Relaxed structures from a DFT study of cyclo[CCCH2CHCHCCHCH] adsorbed on Rh(111)

They can include metastable forms and reference structures, such as a clean host or a free molecule. Learned potentials proposed many of the starting structures, and made any amorphous part.

A slab (C8H6Rh64), relaxed in rev-vdW-DF2 with the first 32 atoms held:
78
Lattice="10.7803 0 0 -5.3901 9.336 0 0 0 22.5" pbc="T T F"
Rh 0 1.556 6
Rh 2.695 1.556 6
Rh 5.39 1.556 6
Rh 8.085 1.556 6
Rh -1.347 3.89 6
Rh 1.347 3.89 6
Rh 4.043 3.89 6
Rh 6.738 3.89 6
Rh -2.695 6.224 6
Rh 0 6.224 6
Rh 2.695 6.224 6
Rh 5.39 6.224 6
Rh -4.043 8.558 6
Rh -1.348 8.558 6
Rh 1.348 8.558 6
Rh 4.043 8.558 6
Rh 1.347 0.778 8.2
Rh 4.043 0.778 8.2
Rh 6.738 0.778 8.2
Rh 9.433 0.778 8.2
Rh 0 3.112 8.2
Rh 2.695 3.112 8.2
Rh 5.39 3.112 8.2
Rh 8.085 3.112 8.2
Rh -1.347 5.446 8.2
Rh 1.347 5.446 8.2
Rh 4.043 5.446 8.2
Rh 6.738 5.446 8.2
Rh -2.695 7.78 8.2
Rh 0 7.78 8.2
Rh 2.695 7.78 8.2
Rh 5.39 7.78 8.2
Rh 5.382 0.003 10.373
Rh 8.073 0.002 10.367
Rh 10.761 -0.001 10.354
Rh 1.34 2.333 10.362
Rh 4.043 2.335 10.365
Rh 9.421 2.339 10.364
Rh 6.727 2.36 10.399
Rh -2.691 4.668 10.364
Rh -0.007 4.677 10.365
Rh 2.694 4.671 10.364
Rh 5.405 4.679 10.387
Rh -1.332 7.009 10.377
Rh 1.336 7 10.38
Rh 4.051 6.994 10.381
Rh 6.731 7.005 10.353
Rh -2.699 9.324 10.37
Rh -0.018 1.546 12.528
Rh 5.366 1.549 12.54
Rh 8.066 1.535 12.53
Rh 2.686 1.576 12.53
Rh 1.366 3.873 12.521
Rh 4.028 3.88 12.529
Rh 2.68 6.221 12.538
Rh 1.316 8.551 12.532
Rh 3.994 8.573 12.522
Rh -1.292 3.855 12.563
Rh -2.664 6.234 12.576
Rh 5.315 6.241 12.638
Rh -4.106 8.627 12.592
Rh 6.725 3.889 12.731
Rh 0.049 6.171 12.709
Rh -1.371 8.572 12.669
C 7.95 4.856 14.088
C -3.607 7.431 14.093
C -2.201 7.526 14.202
C -1.483 4.534 14.543
C 6.176 6.462 14.6
C 6.661 5.087 14.699
C -0.575 5.712 14.707
H -1.334 3.68 15.223
H 0.342 5.458 15.259
H 5.383 6.802 15.276
C -1.28 6.966 15.259
H 6.25 4.42 15.466
H -0.528 7.721 15.532
H -1.85 6.71 16.177

A slab (C8H6Rh64), relaxed in rev-vdW-DF2 with the first 32 atoms held:
78
Lattice="10.7803 0 0 -5.3901 9.336 0 0 0 22.5" pbc="T T F"
Rh 0 1.556 6
Rh 2.695 1.556 6
Rh 5.39 1.556 6
Rh 8.085 1.556 6
Rh -1.347 3.89 6
Rh 1.347 3.89 6
Rh 4.043 3.89 6
Rh 6.738 3.89 6
Rh -2.695 6.224 6
Rh 0 6.224 6
Rh 2.695 6.224 6
Rh 5.39 6.224 6
Rh -4.043 8.558 6
Rh -1.348 8.558 6
Rh 1.348 8.558 6
Rh 4.043 8.558 6
Rh 1.347 0.778 8.2
Rh 4.043 0.778 8.2
Rh 6.738 0.778 8.2
Rh 9.433 0.778 8.2
Rh 0 3.112 8.2
Rh 2.695 3.112 8.2
Rh 5.39 3.112 8.2
Rh 8.085 3.112 8.2
Rh -1.347 5.446 8.2
Rh 1.347 5.446 8.2
Rh 4.043 5.446 8.2
Rh 6.738 5.446 8.2
Rh -2.695 7.78 8.2
Rh 0 7.78 8.2
Rh 2.695 7.78 8.2
Rh 5.39 7.78 8.2
Rh 2.698 0.005 10.358
Rh 5.39 0.011 10.36
Rh 1.349 2.329 10.371
Rh 4.033 2.325 10.369
Rh 6.741 2.339 10.362
Rh 9.422 2.342 10.362
Rh -2.703 4.702 10.411
Rh -0.011 4.655 10.351
Rh 2.684 4.672 10.369
Rh 5.387 4.666 10.363
Rh -4.035 7.007 10.377
Rh -1.348 6.998 10.366
Rh 1.338 7.019 10.371
Rh 4.037 7.005 10.362
Rh 2.661 9.324 10.407
Rh 5.388 9.332 10.36
Rh -0.016 1.558 12.523
Rh 8.098 1.583 12.523
Rh -1.351 3.877 12.528
Rh 1.349 3.859 12.538
Rh 4.017 3.911 12.529
Rh 6.726 3.897 12.538
Rh 0.048 6.173 12.527
Rh 2.717 6.217 12.531
Rh 5.37 6.211 12.533
Rh -4.129 8.563 12.512
Rh 4.035 8.561 12.538
Rh 5.373 1.642 12.59
Rh -1.284 8.501 12.605
Rh 2.664 1.514 12.671
Rh -2.753 6.271 12.793
Rh 1.421 8.58 12.81
C 4.748 0.556 14.129
C -0.577 7.174 14.103
C 3.354 0.325 14.177
C -1.763 6.528 14.674
C 0.571 7.84 14.726
C 0.541 9.262 14.729
C -2.949 7.305 14.842
C -2.863 8.821 15.144
H -1.657 5.564 15.188
H -3.883 9.234 15.198
H 6.622 0.519 15.333
H -3.78 6.817 15.363
H 1.255 7.28 15.373
H -2.436 8.908 16.166

A slab (C8H6Rh64), relaxed in rev-vdW-DF2 with the first 32 atoms held:
78
Lattice="10.7803 0 0 -5.3901 9.336 0 0 0 22.5" pbc="T T F"
Rh 0 1.556 6
Rh 2.695 1.556 6
Rh 5.39 1.556 6
Rh 8.085 1.556 6
Rh -1.347 3.89 6
Rh 1.347 3.89 6
Rh 4.043 3.89 6
Rh 6.738 3.89 6
Rh -2.695 6.224 6
Rh 0 6.224 6
Rh 2.695 6.224 6
Rh 5.39 6.224 6
Rh -4.043 8.558 6
Rh -1.348 8.558 6
Rh 1.348 8.558 6
Rh 4.043 8.558 6
Rh 1.347 0.778 8.2
Rh 4.043 0.778 8.2
Rh 6.738 0.778 8.2
Rh 9.433 0.778 8.2
Rh 0 3.112 8.2
Rh 2.695 3.112 8.2
Rh 5.39 3.112 8.2
Rh 8.085 3.112 8.2
Rh -1.347 5.446 8.2
Rh 1.347 5.446 8.2
Rh 4.043 5.446 8.2
Rh 6.738 5.446 8.2
Rh -2.695 7.78 8.2
Rh 0 7.78 8.2
Rh 2.695 7.78 8.2
Rh 5.39 7.78 8.2
Rh -2.704 4.682 10.343
Rh -0.019 4.678 10.337
Rh 0.001 0.028 10.411
Rh 2.696 0.003 10.367
Rh -1.331 2.333 10.384
Rh 1.348 2.33 10.362
Rh 4.031 2.336 10.374
Rh 6.743 2.331 10.366
Rh 2.691 4.666 10.377
Rh 5.385 4.671 10.36
Rh -4.046 7.015 10.366
Rh -1.347 7.003 10.365
Rh 1.358 6.972 10.404
Rh 4.037 7.001 10.375
Rh 0.004 9.326 10.37
Rh 2.699 9.326 10.368
Rh 5.418 1.534 12.525
Rh 8.068 1.524 12.532
Rh 6.733 3.89 12.524
Rh -2.709 6.24 12.522
Rh 5.414 6.235 12.519
Rh 1.355 8.548 12.547
Rh -4.03 8.55 12.532
Rh -1.335 8.555 12.539
Rh 4.032 8.555 12.548
Rh 2.748 1.574 12.622
Rh -1.447 3.877 12.55
Rh 1.316 3.909 12.589
Rh 4.096 3.894 12.585
Rh -0.018 6.238 12.633
Rh 2.775 6.208 12.73
Rh 0.011 1.508 12.813
C 2.292 2.9 14.086
C -0.266 3.868 14.12
C 0.462 5.065 14.2
C 3.301 3.881 14.536
C 1.268 2.059 14.73
C -0.075 2.547 14.73
C 2.87 5.305 14.709
H 4.111 3.529 15.197
C 1.446 5.49 15.259
H 3.624 5.893 15.252
H 1.557 1.236 15.392
H -0.842 2.114 15.377
H 1.283 6.547 15.52
H 1.311 4.889 16.183
